Relaxed point defects in AcSCl (Pnma)

Each is one defect in a periodic cell, named by the atoms that it adds and removes. Nearby atoms may have rearranged, and its site needn't be the most stable one. Unless it was free, the lattice is the bulk crystal's, which may come from another functional.

One S vacancy (Ac16Cl16S15, charge +2), loosely relaxed in r2SCAN+rVV10:
47
Lattice="-7.6882 0 8.8892 -7.6882 0 -8.8892 -7.6882 -9.4595 0" pbc="T T T"
S -10.272 -3.61 -8.076
Cl -7.794 -0.86 -7.206
Cl -12.01 -6.173 -5.987
Ac -17.353 -8.281 -5.487
Ac -9.401 -3.449 -5.274
S -16.35 -6.105 -3.79
S -8.67 -1.007 -3.785
S -9.057 -5.929 -3.709
Ac -13.5 -5.7 -3.385
Ac -5.819 -1.401 -3.382
Cl -11.921 -8.28 -3.295
Cl -19.147 -8.28 -3.029
Cl -11.373 -3.362 -2.985
Cl -15.155 -8.278 -1.49
Cl -15.182 -3.568 -1.522
Cl -7.487 -3.526 -1.515
Ac -17.416 -5.928 -0.971
Ac -9.725 -1.169 -0.965
Ac -9.64 -5.857 -0.793
Ac -1.954 -1.239 -0.796
S -12.542 -5.855 -0.682
S -12.696 -1.198 -0.729
S -4.853 -1.24 -0.679
S -10.425 -8.279 0.586
S -17.97 -8.281 0.656
Ac -20.894 -8.276 0.825
S -10.275 -3.488 0.816
Ac -13.367 -8.278 0.862
Ac -5.539 -3.555 0.949
Ac -13.228 -3.547 0.944
Cl -15.403 -5.887 1.339
Cl -7.713 -1.211 1.341
Cl -7.787 -6.218 1.67
Cl -12.036 -0.91 2.9
Cl -11.665 -5.958 2.999
Cl -3.978 -1.145 3.001
Ac -17.266 -8.278 3.513
Ac -9.401 -3.661 3.618
S -14.335 -8.278 3.667
S -14.191 -3.614 3.736
S -6.507 -3.484 3.74
S -9.061 -1.176 5.174
Ac -13.713 -6.006 5.367
Ac -6.026 -1.095 5.366
Cl -11.363 -3.742 5.909
Cl -15.189 -8.281 7.356
S -12.695 -5.896 8.159

One S vacancy (Ac16Cl16S15), relaxed in r2SCAN+rVV10:
47
Lattice="-7.6882 0 8.8892 -7.6882 0 -8.8892 -7.6882 -9.4595 0" pbc="T T T"
S -10.389 -3.574 -8.107
Cl -7.869 -1.085 -7.317
Cl -11.801 -6.132 -5.949
Ac -17.112 -8.273 -5.442
Ac -9.423 -3.479 -5.315
S -8.9 -5.915 -3.761
S -16.507 -5.987 -3.743
S -8.821 -1.105 -3.736
Ac -13.623 -6.083 -3.58
Ac -5.945 -1.03 -3.566
Cl -11.45 -8.286 -3.058
Cl -19.094 -8.28 -3.008
Cl -11.32 -3.452 -2.937
Cl -15.162 -8.284 -1.513
Cl -7.615 -3.581 -1.436
Cl -15.315 -3.509 -1.423
Ac -17.493 -5.891 -0.942
Ac -9.76 -5.886 -0.908
Ac -9.808 -1.196 -0.934
Ac -2.08 -1.207 -0.905
S -12.697 -5.89 -0.764
S -12.748 -1.169 -0.668
S -5.012 -1.206 -0.747
S -18.021 -8.276 0.662
S -10.407 -8.273 0.652
S -10.384 -3.531 0.778
Ac -13.306 -8.276 0.893
Ac -13.317 -3.571 0.915
Ac -5.635 -3.542 0.915
Ac -20.982 -8.28 1.053
Cl -15.489 -5.916 1.436
Cl -7.816 -1.196 1.45
Cl -7.841 -6.014 1.563
Cl -11.667 -5.898 3.001
Cl -3.972 -1.181 3.003
Cl -11.798 -0.969 2.954
Ac -17.122 -8.279 3.479
Ac -9.416 -3.598 3.575
S -14.208 -8.275 3.729
S -6.478 -3.595 3.773
S -14.172 -3.498 3.764
S -8.889 -1.181 5.134
Ac -13.627 -5.912 5.374
Ac -5.929 -1.182 5.378
Cl -11.307 -3.634 5.957
Cl -15.263 -8.274 7.462
S -12.744 -5.931 8.211

One S vacancy (Ac16Cl16S15, charge +1, atomic moments summing to 0.3 μB), loosely relaxed in r2SCAN+rVV10:
47
Lattice="-7.6882 0 8.8892 -7.6882 0 -8.8892 -7.6882 -9.4595 0" pbc="T T T"
S -10.33 -3.592 -8.1
Cl -7.828 -1.024 -7.294
Cl -11.894 -6.184 -5.965
Ac -17.168 -8.28 -5.457
Ac -9.405 -3.478 -5.303
S -16.461 -6.014 -3.755
S -8.945 -5.923 -3.747
S -8.783 -1.091 -3.748
Ac -13.578 -5.931 -3.477
Ac -5.904 -1.169 -3.472
Cl -11.582 -8.281 -3.127
Cl -19.098 -8.28 -3.034
Cl -11.376 -3.478 -2.98
Cl -15.118 -8.289 -1.535
Cl -15.232 -3.562 -1.483
Cl -7.536 -3.542 -1.484
Ac -17.457 -5.907 -0.952
Ac -9.703 -5.875 -0.872
Ac -9.768 -1.194 -0.944
Ac -2.015 -1.228 -0.869
S -12.621 -5.882 -0.715
S -12.713 -1.179 -0.708
S -4.931 -1.225 -0.713
S -17.993 -8.283 0.646
S -10.387 -8.28 0.626
S -10.331 -3.517 0.789
Ac -13.309 -8.284 0.886
Ac -13.273 -3.558 0.924
Ac -5.585 -3.553 0.926
Ac -20.948 -8.281 0.962
Cl -15.45 -5.913 1.398
Cl -7.764 -1.203 1.403
Cl -7.813 -6.069 1.583
Cl -11.899 -0.914 2.931
Cl -11.644 -5.954 2.992
Cl -3.956 -1.145 2.99
Ac -17.165 -8.279 3.487
Ac -9.402 -3.617 3.587
S -14.246 -8.277 3.7
S -6.478 -3.558 3.756
S -14.169 -3.539 3.752
S -8.943 -1.178 5.145
Ac -13.647 -5.95 5.357
Ac -5.956 -1.147 5.358
Cl -11.363 -3.632 5.91
Cl -15.21 -8.28 7.413
S -12.712 -5.924 8.179
